Relaxed structures from a DFT study of these cases:
- Si3H8 adsorbed on amorphous Al2O3 with 7.2 OH per nm²
- the reaction O-H* + Si3H8 → O-SiH(SiH3)2* + H2 on amorphous Al2O3 with 7.2 OH per nm²
- the reaction O-H* + Si3H8 → O-SiH2(SiH3)* + SiH4 on amorphous Al2O3 with 7.2 OH per nm²
- the reaction Si3H8 → SiH(SiH3)2* + H* on amorphous Al2O3 with 7.2 OH per nm²

They can include metastable forms and reference structures, such as a clean host or a free molecule. Learned potentials proposed many of the starting structures, and made any amorphous part.

A slab (Al36H22O61Si3), relaxed in r2SCAN+rVV10 with the first 52 atoms held:
122
Lattice="10.3634 0 0 -0.0736 10.699 0 0 0 32.5" pbc="T T F"
H 0.559 4.656 6
H 9.607 0.713 6.198
H 5.632 10.403 6.731
O 0.467 5.129 6.828
O 9.748 10.666 6.761
H 9.216 6.821 7.071
O 5.081 10.394 7.52
H 5.85 3.325 7.611
H 1.074 0.032 7.696
O 8.667 6.339 7.703
O 9.895 2.857 7.856
O 7.309 9.059 7.923
O 7.394 1.112 8.008
O 5.21 2.731 8.013
O 2.407 3.369 8.13
Al 9.449 4.684 8.081
Al 1.776 5.05 8.104
O 2.843 6.349 8.106
Al 8.641 10.293 8.097
O 1.708 0.529 8.281
Al 1.059 2.227 8.485
Al 5.694 1.061 8.626
O 7.882 4.029 8.639
O 9.609 8.793 8.656
Al 8.473 2.212 8.85
Al 5.698 9.097 8.78
Al 8.071 7.672 8.858
O 3.776 9.044 9.201
Al 3.864 3.176 9.336
O 0.419 4.942 9.326
O 9.387 0.712 9.424
Al 3.141 7.388 9.432
O 4.031 1.361 9.509
O 6.329 7.542 9.528
Al 2.936 10.63 9.5
O 5.972 10.427 9.972
Al 6.879 4.149 10.114
O 0.801 2.328 10.245
O 5.134 4.168 10.174
Al 10.305 8.272 10.16
O 1.593 7.613 10.329
O 9.011 7.104 10.36
O 7.605 2.534 10.503
O 2.728 4.054 10.619
Al 0.226 0.58 10.739
O 4.096 6.629 10.674
Al 0.954 4.024 10.782
O 1.936 10.629 10.955
O 7.274 5.504 11.122
Al 5.875 6.843 11.183
O 9.971 9.604 11.252
Al 4.009 4.947 11.604
Al 5.878 10.12 11.639
Al 8.895 5.929 11.707
O 10.068 4.553 11.958
Al 8.008 1.817 12.092
Al 1.99 7.278 12.078
O 9.727 1.309 12.21
O 6.367 8.453 12.194
O 4.38 10.549 12.494
O 6.866 0.561 12.58
O 2.48 5.656 12.568
O 5.233 5.975 12.622
O 0.278 7.427 12.665
Al 2.548 10.398 12.68
O 4.496 3.597 12.804
Al 10.104 9.134 12.901
O 2.744 8.533 13.064
O 7.613 3.119 13.183
O 2.298 1.444 13.278
O 8.623 5.921 13.517
O 0.895 10.236 13.525
Al 0.381 1.22 13.722
Al 3.505 2.545 13.791
Al 6.014 3.343 13.805
Al 9.697 4.345 13.833
Al 7.073 8.514 13.874
O 8.822 8.607 13.95
Al 5.367 0.233 14.03
Al 2.255 5.411 14.299
Al 5.142 6.157 14.326
O 0.217 2.886 14.362
O 5.059 1.911 14.497
Al 9.949 7.047 14.459
O 0.554 5.523 14.553
H 1.611 3.344 14.811
O 2.574 3.724 14.776
O 6.499 7.152 14.806
O 6.63 9.996 14.782
O 6.039 4.725 14.929
O 3.497 6.566 14.891
Al 2.846 8.356 14.938
O 3.922 9.963 14.897
O 9.447 0.828 14.974
Al 7.653 5.63 15.107
O 0.984 8.05 15.168
O 8.653 4.154 15.371
Al 8.03 10.656 15.694
Al 9.255 2.506 15.777
O 8.855 6.76 15.947
H 3.943 10.069 15.865
H 2.299 1.263 16.035
H 0.843 8.366 16.07
O 7.621 1.604 16.294
H 8.551 7.607 16.341
O 2.968 8.651 16.699
O 8.363 9.387 16.83
H 6.957 1.883 16.925
O 10.217 2.462 17.233
H 4.319 4.209 17.269
H 2.978 7.921 17.318
Si 2.738 1.45 17.444
H 4.1 0.823 17.515
H 1.956 4.59 17.565
H 8.937 9.581 17.574
H 10.258 3.267 17.75
Si 3.092 3.707 17.946
H 0.266 10.206 18.088
Si 1.309 0.303 18.884
H 3.303 3.847 19.413
H 2.007 10.041 19.718
H 0.567 1.204 19.799

A slab (Al36H22O61Si3), relaxed in r2SCAN+rVV10 with the first 52 atoms held:
122
Lattice="10.3634 0 0 -0.0736 10.699 0 0 0 32.5" pbc="T T F"
H 0.559 4.656 6
H 9.607 0.713 6.198
H 5.632 10.403 6.731
O 0.467 5.129 6.828
O 9.748 10.666 6.761
H 9.216 6.821 7.071
O 5.081 10.394 7.52
H 5.85 3.325 7.611
H 1.074 0.032 7.696
O 8.667 6.339 7.703
O 9.895 2.857 7.856
O 7.309 9.059 7.923
O 7.394 1.112 8.008
O 5.21 2.731 8.013
O 2.407 3.369 8.13
Al 9.449 4.684 8.081
Al 1.776 5.05 8.104
O 2.843 6.349 8.106
Al 8.641 10.293 8.097
O 1.708 0.529 8.281
Al 1.059 2.227 8.485
Al 5.694 1.061 8.626
O 7.882 4.029 8.639
O 9.609 8.793 8.656
Al 8.473 2.212 8.85
Al 5.698 9.097 8.78
Al 8.071 7.672 8.858
O 3.776 9.044 9.201
Al 3.864 3.176 9.336
O 0.419 4.942 9.326
O 9.387 0.712 9.424
Al 3.141 7.388 9.432
O 4.031 1.361 9.509
O 6.329 7.542 9.528
Al 2.936 10.63 9.5
O 5.972 10.427 9.972
Al 6.879 4.149 10.114
O 0.801 2.328 10.245
O 5.134 4.168 10.174
Al 10.305 8.272 10.16
O 1.593 7.613 10.329
O 9.011 7.104 10.36
O 7.605 2.534 10.503
O 2.728 4.054 10.619
Al 0.226 0.58 10.739
O 4.096 6.629 10.674
Al 0.954 4.024 10.782
O 1.936 10.629 10.955
O 7.274 5.504 11.122
Al 5.875 6.843 11.183
O 9.971 9.604 11.252
Al 4.009 4.947 11.604
Al 5.887 10.122 11.64
Al 8.894 5.936 11.701
O 10.052 4.544 11.951
Al 8.017 1.818 12.087
Al 1.986 7.266 12.082
O 9.744 1.323 12.22
O 6.372 8.45 12.192
O 4.388 10.537 12.494
O 6.884 0.56 12.573
O 2.477 5.651 12.571
O 5.231 5.974 12.624
O 0.26 7.411 12.654
Al 2.555 10.394 12.682
O 4.52 3.563 12.762
Al 10.1 9.116 12.897
O 2.727 8.534 13.061
O 7.643 3.122 13.188
O 2.307 1.429 13.304
O 8.605 5.92 13.512
O 0.883 10.22 13.535
Al 0.408 1.198 13.717
Al 3.493 2.584 13.822
Al 6.014 3.334 13.778
Al 9.661 4.356 13.806
Al 7.062 8.505 13.873
Al 5.353 0.233 14.035
O 8.814 8.61 13.955
O 0.296 2.912 14.335
Al 2.262 5.363 14.314
Al 5.121 6.146 14.329
O 5.072 1.91 14.495
O 0.54 5.507 14.531
Al 9.947 7.031 14.459
H 1.23 3.25 14.656
O 2.631 3.745 14.784
O 6.485 7.146 14.808
O 6.632 9.997 14.777
O 6.044 4.715 14.912
O 3.484 6.58 14.887
Al 2.835 8.345 14.939
O 3.921 9.95 14.896
O 9.432 0.907 14.964
Al 7.635 5.627 15.098
O 0.964 8.042 15.163
O 8.654 4.133 15.355
Al 8.046 10.644 15.664
Al 9.175 2.507 15.86
O 8.846 6.735 15.944
H 3.925 10.065 15.864
H 2.277 1.23 16.028
H 0.797 8.425 16.034
H 8.559 7.584 16.344
O 7.616 1.558 16.359
O 2.934 8.676 16.696
O 8.45 9.382 16.783
H 6.912 1.799 16.961
H 4.33 4.234 17.174
O 10.197 2.513 17.257
H 2.858 7.962 17.329
Si 2.75 1.465 17.418
H 4.108 0.829 17.487
H 1.964 4.608 17.534
H 8.969 9.601 17.56
H 0.022 3.362 17.658
Si 3.118 3.73 17.869
H 0.242 10.297 18.179
Si 1.346 0.367 18.923
H 3.362 3.866 19.334
H 2.044 10.087 19.735
H 0.666 1.297 19.856

A slab (Al36H22O61Si3), relaxed in r2SCAN+rVV10 with the first 52 atoms held:
122
Lattice="10.3634 0 0 -0.0736 10.699 0 0 0 32.5" pbc="T T F"
H 0.559 4.656 6
H 9.607 0.713 6.198
H 5.632 10.403 6.731
O 0.467 5.129 6.828
O 9.748 10.666 6.761
H 9.216 6.821 7.071
O 5.081 10.394 7.52
H 5.85 3.325 7.611
H 1.074 0.032 7.696
O 8.667 6.339 7.703
O 9.895 2.857 7.856
O 7.309 9.059 7.923
O 7.394 1.112 8.008
O 5.21 2.731 8.013
O 2.407 3.369 8.13
Al 9.449 4.684 8.081
Al 1.776 5.05 8.104
O 2.843 6.349 8.106
Al 8.641 10.293 8.097
O 1.708 0.529 8.281
Al 1.059 2.227 8.485
Al 5.694 1.061 8.626
O 7.882 4.029 8.639
O 9.609 8.793 8.656
Al 8.473 2.212 8.85
Al 5.698 9.097 8.78
Al 8.071 7.672 8.858
O 3.776 9.044 9.201
Al 3.864 3.176 9.336
O 0.419 4.942 9.326
O 9.387 0.712 9.424
Al 3.141 7.388 9.432
O 4.031 1.361 9.509
O 6.329 7.542 9.528
Al 2.936 10.63 9.5
O 5.972 10.427 9.972
Al 6.879 4.149 10.114
O 0.801 2.328 10.245
O 5.134 4.168 10.174
Al 10.305 8.272 10.16
O 1.593 7.613 10.329
O 9.011 7.104 10.36
O 7.605 2.534 10.503
O 2.728 4.054 10.619
Al 0.226 0.58 10.739
O 4.096 6.629 10.674
Al 0.954 4.024 10.782
O 1.936 10.629 10.955
O 7.274 5.504 11.122
Al 5.875 6.843 11.183
O 9.971 9.604 11.252
Al 4.009 4.947 11.604
Al 5.878 10.12 11.639
Al 8.896 5.927 11.708
O 10.07 4.549 11.963
Al 8.008 1.817 12.092
Al 1.99 7.28 12.079
O 9.728 1.313 12.21
O 6.365 8.452 12.192
O 4.378 10.549 12.489
O 6.867 0.559 12.579
O 2.481 5.658 12.568
O 5.234 5.974 12.622
O 0.28 7.43 12.67
Al 2.544 10.4 12.683
O 4.501 3.594 12.792
Al 10.1 9.136 12.903
O 2.744 8.534 13.066
O 7.613 3.119 13.182
O 2.291 1.449 13.269
O 8.623 5.92 13.518
O 0.891 10.237 13.531
Al 0.373 1.22 13.728
Al 3.507 2.543 13.774
Al 6.013 3.346 13.798
Al 9.699 4.343 13.842
Al 7.069 8.512 13.871
O 8.817 8.607 13.948
Al 5.357 0.235 14.025
Al 2.255 5.413 14.3
Al 5.139 6.157 14.325
O 0.209 2.879 14.394
O 5.059 1.914 14.49
Al 9.949 7.047 14.461
O 0.555 5.522 14.553
H 1.641 3.348 14.836
O 2.592 3.726 14.762
O 6.497 7.15 14.804
O 6.609 9.989 14.779
O 6.032 4.723 14.93
O 3.497 6.568 14.89
Al 2.846 8.36 14.938
O 3.888 9.995 14.89
O 9.418 0.823 14.96
Al 7.649 5.631 15.106
O 0.987 8.049 15.177
O 8.641 4.153 15.372
Al 8.005 10.658 15.688
Al 9.233 2.502 15.772
O 8.851 6.762 15.945
H 3.904 10.109 15.857
H 2.105 1.321 16.012
H 0.842 8.356 16.082
O 7.592 1.607 16.284
H 8.541 7.607 16.337
O 3.003 8.646 16.696
H 6.856 1.906 16.818
O 8.331 9.396 16.832
O 10.175 2.421 17.245
H 1.774 4.628 17.217
H 3.008 7.913 17.311
H 3.976 1.064 17.429
Si 2.531 1.473 17.43
H 8.954 9.573 17.541
H 0.44 9.761 17.856
H 9.811 2.794 18.049
Si 2.342 3.675 18.2
H 3.68 4.197 18.605
Si 1.269 10.638 18.726
H 1.486 3.695 19.415
H 2.159 9.759 19.526
H 0.42 0.628 19.667

A slab (Al36H22O61Si3), relaxed in r2SCAN+rVV10 with the first 52 atoms held:
122
Lattice="10.3634 0 0 -0.0736 10.699 0 0 0 32.5" pbc="T T F"
H 0.559 4.656 6
H 9.607 0.713 6.198
H 5.632 10.403 6.731
O 0.467 5.129 6.828
O 9.748 10.666 6.761
H 9.216 6.821 7.071
O 5.081 10.394 7.52
H 5.85 3.325 7.611
H 1.074 0.032 7.696
O 8.667 6.339 7.703
O 9.895 2.857 7.856
O 7.309 9.059 7.923
O 7.394 1.112 8.008
O 5.21 2.731 8.013
O 2.407 3.369 8.13
Al 9.449 4.684 8.081
Al 1.776 5.05 8.104
O 2.843 6.349 8.106
Al 8.641 10.293 8.097
O 1.708 0.529 8.281
Al 1.059 2.227 8.485
Al 5.694 1.061 8.626
O 7.882 4.029 8.639
O 9.609 8.793 8.656
Al 8.473 2.212 8.85
Al 5.698 9.097 8.78
Al 8.071 7.672 8.858
O 3.776 9.044 9.201
Al 3.864 3.176 9.336
O 0.419 4.942 9.326
O 9.387 0.712 9.424
Al 3.141 7.388 9.432
O 4.031 1.361 9.509
O 6.329 7.542 9.528
Al 2.936 10.63 9.5
O 5.972 10.427 9.972
Al 6.879 4.149 10.114
O 0.801 2.328 10.245
O 5.134 4.168 10.174
Al 10.305 8.272 10.16
O 1.593 7.613 10.329
O 9.011 7.104 10.36
O 7.605 2.534 10.503
O 2.728 4.054 10.619
Al 0.226 0.58 10.739
O 4.096 6.629 10.674
Al 0.954 4.024 10.782
O 1.936 10.629 10.955
O 7.274 5.504 11.122
Al 5.875 6.843 11.183
O 9.971 9.604 11.252
Al 4.009 4.947 11.604
Al 5.887 10.12 11.639
Al 8.892 5.936 11.7
O 10.052 4.547 11.95
Al 8.015 1.818 12.088
Al 1.987 7.264 12.082
O 9.742 1.323 12.217
O 6.375 8.45 12.192
O 4.389 10.538 12.49
O 6.883 0.558 12.574
O 2.478 5.648 12.573
O 5.232 5.974 12.623
O 0.264 7.417 12.659
Al 2.556 10.394 12.686
O 4.517 3.565 12.767
Al 10.099 9.12 12.897
O 2.729 8.532 13.059
O 7.635 3.121 13.185
O 2.308 1.427 13.317
O 8.609 5.928 13.51
O 0.881 10.223 13.536
Al 0.404 1.202 13.715
Al 3.494 2.585 13.826
Al 6.012 3.335 13.784
Al 9.667 4.362 13.804
Al 7.068 8.507 13.873
Al 5.357 0.235 14.032
O 8.82 8.616 13.965
O 0.3 2.918 14.324
Al 2.266 5.359 14.318
Al 5.125 6.147 14.327
O 5.07 1.909 14.501
O 0.545 5.51 14.533
Al 9.956 7.037 14.461
H 1.23 3.25 14.654
O 2.633 3.74 14.796
O 6.488 7.149 14.807
O 6.636 9.998 14.777
O 6.045 4.719 14.914
O 3.489 6.576 14.885
Al 2.843 8.341 14.935
O 3.907 9.959 14.88
O 9.422 0.921 14.954
Al 7.637 5.631 15.094
O 0.979 8.041 15.173
O 8.651 4.139 15.342
Al 8.049 10.653 15.668
H 3.931 10.063 15.848
Al 9.161 2.517 15.862
O 8.853 6.736 15.944
H 0.817 8.397 16.056
H 2.269 1.094 16.28
O 7.623 1.559 16.381
H 8.572 7.582 16.35
O 2.983 8.649 16.698
O 8.499 9.403 16.788
H 7.006 1.744 17.093
H 4.261 4.193 17.204
H 5.312 10.519 17.175
O 10.173 2.576 17.259
H 2.978 7.907 17.303
H 1.904 4.706 17.461
H 0.004 3.451 17.599
H 8.872 9.642 17.637
Si 2.619 1.513 17.663
Si 3.006 3.806 17.898
Si 4.698 0.568 18.263
H 1.638 0.985 18.638
H 5.654 1.67 18.614
H 3.221 4.049 19.354
H 4.551 10.375 19.446

A slab (Al36H22O61Si3), relaxed in r2SCAN+rVV10 with the first 52 atoms held:
122
Lattice="10.3634 0 0 -0.0736 10.699 0 0 0 32.5" pbc="T T F"
H 0.559 4.656 6
H 9.607 0.713 6.198
H 5.632 10.403 6.731
O 0.467 5.129 6.828
O 9.748 10.666 6.761
H 9.216 6.821 7.071
O 5.081 10.394 7.52
H 5.85 3.325 7.611
H 1.074 0.032 7.696
O 8.667 6.339 7.703
O 9.895 2.857 7.856
O 7.309 9.059 7.923
O 7.394 1.112 8.008
O 5.21 2.731 8.013
O 2.407 3.369 8.13
Al 9.449 4.684 8.081
Al 1.776 5.05 8.104
O 2.843 6.349 8.106
Al 8.641 10.293 8.097
O 1.708 0.529 8.281
Al 1.059 2.227 8.485
Al 5.694 1.061 8.626
O 7.882 4.029 8.639
O 9.609 8.793 8.656
Al 8.473 2.212 8.85
Al 5.698 9.097 8.78
Al 8.071 7.672 8.858
O 3.776 9.044 9.201
Al 3.864 3.176 9.336
O 0.419 4.942 9.326
O 9.387 0.712 9.424
Al 3.141 7.388 9.432
O 4.031 1.361 9.509
O 6.329 7.542 9.528
Al 2.936 10.63 9.5
O 5.972 10.427 9.972
Al 6.879 4.149 10.114
O 0.801 2.328 10.245
O 5.134 4.168 10.174
Al 10.305 8.272 10.16
O 1.593 7.613 10.329
O 9.011 7.104 10.36
O 7.605 2.534 10.503
O 2.728 4.054 10.619
Al 0.226 0.58 10.739
O 4.096 6.629 10.674
Al 0.954 4.024 10.782
O 1.936 10.629 10.955
O 7.274 5.504 11.122
Al 5.875 6.843 11.183
O 9.971 9.604 11.252
Al 4.009 4.947 11.604
Al 5.887 10.121 11.639
Al 8.893 5.935 11.702
O 10.055 4.545 11.955
Al 8.016 1.82 12.088
Al 1.987 7.266 12.082
O 9.744 1.325 12.218
O 6.373 8.448 12.187
O 4.385 10.537 12.487
O 6.878 0.565 12.569
O 2.479 5.651 12.573
O 5.232 5.974 12.624
O 0.264 7.414 12.658
Al 2.554 10.394 12.683
O 4.515 3.566 12.771
Al 10.097 9.118 12.896
O 2.73 8.532 13.061
O 7.638 3.121 13.19
O 2.307 1.427 13.32
O 8.608 5.921 13.513
O 0.885 10.218 13.53
Al 0.406 1.196 13.717
Al 3.488 2.59 13.835
Al 6.011 3.331 13.787
Al 9.671 4.362 13.811
Al 7.062 8.501 13.868
Al 5.348 0.237 14.026
O 8.814 8.608 13.954
O 0.294 2.909 14.347
Al 2.264 5.363 14.317
Al 5.122 6.144 14.329
O 5.065 1.909 14.501
O 0.544 5.514 14.536
Al 9.948 7.038 14.462
H 1.235 3.249 14.668
O 2.619 3.746 14.795
O 6.486 7.144 14.806
O 6.619 9.992 14.758
O 6.042 4.715 14.92
O 3.486 6.583 14.893
Al 2.837 8.349 14.936
O 3.907 9.963 14.887
O 9.431 0.888 14.951
Al 7.637 5.625 15.098
O 0.97 8.045 15.174
O 8.661 4.139 15.356
Al 8.023 10.653 15.65
Al 9.167 2.499 15.84
O 8.844 6.742 15.944
H 3.938 10.058 15.856
H 0.802 8.42 16.048
H 2.368 1.331 16.216
O 7.599 1.579 16.3
H 8.539 7.592 16.332
O 2.958 8.688 16.699
O 8.369 9.385 16.783
H 6.925 1.811 16.947
O 10.156 2.436 17.26
H 2.913 7.97 17.33
H 5.325 10.617 17.366
H 8.907 9.582 17.552
Si 2.544 1.446 17.685
H 0.03 3.254 17.695
H 0.34 9.822 17.833
H 5.624 2.192 18.067
H 2.342 2.841 18.147
Si 4.774 0.967 18.22
Si 1.151 10.59 18.811
H 4.918 0.536 19.634
H 1.986 9.607 19.55
H 0.304 0.532 19.783

A slab (Al36H22O61Si3), relaxed in r2SCAN+rVV10 with the first 52 atoms held:
122
Lattice="10.3634 0 0 -0.0736 10.699 0 0 0 32.5" pbc="T T F"
H 0.559 4.656 6
H 9.607 0.713 6.198
H 5.632 10.403 6.731
O 0.467 5.129 6.828
O 9.748 10.666 6.761
H 9.216 6.821 7.071
O 5.081 10.394 7.52
H 5.85 3.325 7.611
H 1.074 0.032 7.696
O 8.667 6.339 7.703
O 9.895 2.857 7.856
O 7.309 9.059 7.923
O 7.394 1.112 8.008
O 5.21 2.731 8.013
O 2.407 3.369 8.13
Al 9.449 4.684 8.081
Al 1.776 5.05 8.104
O 2.843 6.349 8.106
Al 8.641 10.293 8.097
O 1.708 0.529 8.281
Al 1.059 2.227 8.485
Al 5.694 1.061 8.626
O 7.882 4.029 8.639
O 9.609 8.793 8.656
Al 8.473 2.212 8.85
Al 5.698 9.097 8.78
Al 8.071 7.672 8.858
O 3.776 9.044 9.201
Al 3.864 3.176 9.336
O 0.419 4.942 9.326
O 9.387 0.712 9.424
Al 3.141 7.388 9.432
O 4.031 1.361 9.509
O 6.329 7.542 9.528
Al 2.936 10.63 9.5
O 5.972 10.427 9.972
Al 6.879 4.149 10.114
O 0.801 2.328 10.245
O 5.134 4.168 10.174
Al 10.305 8.272 10.16
O 1.593 7.613 10.329
O 9.011 7.104 10.36
O 7.605 2.534 10.503
O 2.728 4.054 10.619
Al 0.226 0.58 10.739
O 4.096 6.629 10.674
Al 0.954 4.024 10.782
O 1.936 10.629 10.955
O 7.274 5.504 11.122
Al 5.875 6.843 11.183
O 9.971 9.604 11.252
Al 4.009 4.947 11.604
Al 5.887 10.121 11.639
Al 8.894 5.936 11.701
O 10.053 4.545 11.952
Al 8.016 1.819 12.088
Al 1.987 7.265 12.081
O 9.743 1.324 12.22
O 6.372 8.45 12.191
O 4.387 10.538 12.489
O 6.881 0.562 12.571
O 2.48 5.651 12.573
O 5.231 5.974 12.624
O 0.262 7.412 12.654
Al 2.556 10.395 12.683
O 4.516 3.565 12.769
Al 10.1 9.116 12.896
O 2.728 8.533 13.059
O 7.636 3.122 13.188
O 2.309 1.426 13.318
O 8.606 5.92 13.511
O 0.883 10.22 13.532
Al 0.407 1.199 13.718
Al 3.491 2.588 13.833
Al 6.011 3.334 13.785
Al 9.668 4.358 13.808
Al 7.064 8.505 13.871
Al 5.354 0.236 14.03
O 8.816 8.608 13.953
O 0.298 2.912 14.339
Al 2.264 5.362 14.317
Al 5.122 6.148 14.329
O 5.069 1.91 14.502
O 0.543 5.511 14.534
Al 9.947 7.034 14.459
H 1.24 3.252 14.659
O 2.621 3.744 14.791
O 6.486 7.147 14.806
O 6.631 9.999 14.768
O 6.04 4.717 14.918
O 3.484 6.583 14.892
Al 2.834 8.349 14.936
O 3.913 9.956 14.886
O 9.435 0.902 14.961
Al 7.636 5.626 15.097
O 0.968 8.042 15.166
O 8.655 4.134 15.35
Al 8.042 10.647 15.665
Al 9.171 2.506 15.856
O 8.846 6.735 15.943
H 3.932 10.058 15.854
H 0.798 8.422 16.038
H 2.31 1.18 16.216
H 8.552 7.587 16.335
O 7.632 1.56 16.364
O 2.941 8.689 16.699
O 8.428 9.364 16.768
H 6.97 1.776 17.029
O 10.177 2.534 17.267
H 2.916 7.964 17.324
H 5.29 10.597 17.286
Si 2.554 1.531 17.641
H 0.079 3.394 17.595
H 8.918 9.57 17.568
H 2.524 3.003 17.82
Si 4.735 0.872 18.221
H 5.649 2.059 18.239
H -0.061 10.438 18.285
Si 1.061 0.442 19.061
H 4.799 0.279 19.582
H 1.692 10.103 19.864
H 0.413 1.382 20.007

A slab (Al36H18O61Si2), relaxed in r2SCAN+rVV10 with the first 52 atoms held:
117
Lattice="10.3634 0 0 -0.0736 10.699 0 0 0 32.5" pbc="T T F"
H 0.559 4.656 6
H 9.607 0.713 6.198
H 5.632 10.403 6.731
O 0.467 5.129 6.828
O 9.748 10.666 6.761
H 9.216 6.821 7.071
O 5.081 10.394 7.52
H 5.85 3.325 7.611
H 1.074 0.032 7.696
O 8.667 6.339 7.703
O 9.895 2.857 7.856
O 7.309 9.059 7.923
O 7.394 1.112 8.008
O 5.21 2.731 8.013
O 2.407 3.369 8.13
Al 9.449 4.684 8.081
Al 1.776 5.05 8.104
O 2.843 6.349 8.106
Al 8.641 10.293 8.097
O 1.708 0.529 8.281
Al 1.059 2.227 8.485
Al 5.694 1.061 8.626
O 7.882 4.029 8.639
O 9.609 8.793 8.656
Al 8.473 2.212 8.85
Al 5.698 9.097 8.78
Al 8.071 7.672 8.858
O 3.776 9.044 9.201
Al 3.864 3.176 9.336
O 0.419 4.942 9.326
O 9.387 0.712 9.424
Al 3.141 7.388 9.432
O 4.031 1.361 9.509
O 6.329 7.542 9.528
Al 2.936 10.63 9.5
O 5.972 10.427 9.972
Al 6.879 4.149 10.114
O 0.801 2.328 10.245
O 5.134 4.168 10.174
Al 10.305 8.272 10.16
O 1.593 7.613 10.329
O 9.011 7.104 10.36
O 7.605 2.534 10.503
O 2.728 4.054 10.619
Al 0.226 0.58 10.739
O 4.096 6.629 10.674
Al 0.954 4.024 10.782
O 1.936 10.629 10.955
O 7.274 5.504 11.122
Al 5.875 6.843 11.183
O 9.971 9.604 11.252
Al 4.009 4.947 11.604
Al 5.877 10.118 11.638
Al 8.895 5.929 11.707
O 10.069 4.552 11.96
Al 8.006 1.815 12.092
Al 1.99 7.278 12.077
O 9.729 1.315 12.209
O 6.365 8.452 12.195
O 4.381 10.553 12.491
O 6.872 0.55 12.582
O 2.479 5.655 12.567
O 5.235 5.973 12.619
O 0.279 7.43 12.664
Al 2.549 10.403 12.682
O 4.484 3.602 12.816
Al 10.105 9.136 12.901
O 2.745 8.535 13.058
O 7.603 3.116 13.176
O 2.3 1.446 13.301
O 8.624 5.928 13.514
O 0.893 10.241 13.525
Al 0.379 1.226 13.723
Al 3.507 2.547 13.816
Al 6.01 3.348 13.805
Al 9.705 4.351 13.836
Al 7.075 8.515 13.872
Al 5.374 0.234 14.026
O 8.823 8.612 13.951
Al 2.258 5.406 14.299
Al 5.142 6.158 14.322
O 0.215 2.888 14.382
O 5.07 1.91 14.496
Al 9.951 7.05 14.457
O 0.558 5.527 14.55
H 1.622 3.351 14.846
O 2.579 3.727 14.804
O 6.498 7.154 14.802
O 6.633 9.994 14.79
O 6.035 4.728 14.932
O 3.499 6.564 14.884
Al 2.851 8.352 14.928
O 3.929 9.959 14.888
O 9.436 0.836 14.964
Al 7.652 5.635 15.104
O 0.988 8.052 15.164
O 8.642 4.157 15.354
Al 8.034 10.655 15.693
Al 9.232 2.52 15.771
O 8.857 6.762 15.941
H 3.938 10.05 15.858
H 0.852 8.362 16.068
H 2.826 1.191 16.221
O 7.62 1.601 16.303
H 8.566 7.604 16.351
O 2.987 8.643 16.685
O 8.416 9.406 16.837
H 6.955 1.887 16.929
O 10.121 2.546 17.255
H 3.001 7.917 17.306
H 8.969 9.633 17.588
Si 2.828 1.575 17.663
H 3.513 2.893 17.749
Si 0.581 1.682 18.327
H 0.082 0.266 18.419
H 3.664 0.578 18.384
H 0.464 2.245 19.7

A slab (Al36H18O61Si2), relaxed in r2SCAN+rVV10 with the first 52 atoms held:
117
Lattice="10.3634 0 0 -0.0736 10.699 0 0 0 32.5" pbc="T T F"
H 0.559 4.656 6
H 9.607 0.713 6.198
H 5.632 10.403 6.731
O 0.467 5.129 6.828
O 9.748 10.666 6.761
H 9.216 6.821 7.071
O 5.081 10.394 7.52
H 5.85 3.325 7.611
H 1.074 0.032 7.696
O 8.667 6.339 7.703
O 9.895 2.857 7.856
O 7.309 9.059 7.923
O 7.394 1.112 8.008
O 5.21 2.731 8.013
O 2.407 3.369 8.13
Al 9.449 4.684 8.081
Al 1.776 5.05 8.104
O 2.843 6.349 8.106
Al 8.641 10.293 8.097
O 1.708 0.529 8.281
Al 1.059 2.227 8.485
Al 5.694 1.061 8.626
O 7.882 4.029 8.639
O 9.609 8.793 8.656
Al 8.473 2.212 8.85
Al 5.698 9.097 8.78
Al 8.071 7.672 8.858
O 3.776 9.044 9.201
Al 3.864 3.176 9.336
O 0.419 4.942 9.326
O 9.387 0.712 9.424
Al 3.141 7.388 9.432
O 4.031 1.361 9.509
O 6.329 7.542 9.528
Al 2.936 10.63 9.5
O 5.972 10.427 9.972
Al 6.879 4.149 10.114
O 0.801 2.328 10.245
O 5.134 4.168 10.174
Al 10.305 8.272 10.16
O 1.593 7.613 10.329
O 9.011 7.104 10.36
O 7.605 2.534 10.503
O 2.728 4.054 10.619
Al 0.226 0.58 10.739
O 4.096 6.629 10.674
Al 0.954 4.024 10.782
O 1.936 10.629 10.955
O 7.274 5.504 11.122
Al 5.875 6.843 11.183
O 9.971 9.604 11.252
Al 4.009 4.947 11.604
Al 5.879 10.119 11.639
Al 8.894 5.929 11.706
O 10.066 4.55 11.957
Al 8.008 1.814 12.09
Al 1.99 7.277 12.079
O 9.73 1.315 12.209
O 6.366 8.451 12.195
O 4.382 10.547 12.494
O 6.875 0.55 12.581
O 2.478 5.655 12.568
O 5.235 5.972 12.619
O 0.279 7.433 12.666
Al 2.548 10.399 12.685
O 4.491 3.598 12.806
Al 10.101 9.137 12.902
O 2.746 8.533 13.062
O 7.609 3.117 13.175
O 2.299 1.443 13.296
O 8.622 5.93 13.512
O 0.89 10.239 13.529
Al 0.379 1.224 13.724
Al 3.509 2.544 13.804
Al 6.014 3.346 13.8
Al 9.698 4.346 13.83
Al 7.073 8.514 13.873
Al 5.366 0.231 14.032
O 8.822 8.614 13.957
Al 2.255 5.404 14.301
Al 5.141 6.154 14.322
O 0.222 2.889 14.382
O 5.072 1.91 14.491
O 0.554 5.522 14.543
Al 9.953 7.047 14.457
H 1.607 3.343 14.8
O 2.575 3.719 14.786
O 6.497 7.153 14.803
O 6.626 9.993 14.792
O 6.035 4.725 14.928
O 3.5 6.557 14.884
Al 2.853 8.347 14.933
O 3.903 9.979 14.894
O 9.426 0.843 14.96
Al 7.65 5.635 15.1
O 0.992 8.045 15.17
O 8.638 4.155 15.348
Al 8.031 10.657 15.693
Al 9.224 2.517 15.779
O 8.857 6.758 15.942
H 3.901 10.08 15.863
H 0.865 8.323 16.086
H 2.746 1.265 16.282
O 7.623 1.599 16.317
H 8.565 7.601 16.349
O 3.012 8.614 16.688
O 8.412 9.404 16.833
H 6.955 1.884 16.941
O 10.107 2.562 17.266
H 3.046 7.873 17.292
H 1.296 4.628 17.434
Si 2.899 1.916 17.619
H 4.191 2.661 17.59
H 8.898 9.619 17.63
Si 1.005 3.264 17.978
H 3.04 0.813 18.607
H 0.785 3.427 19.442
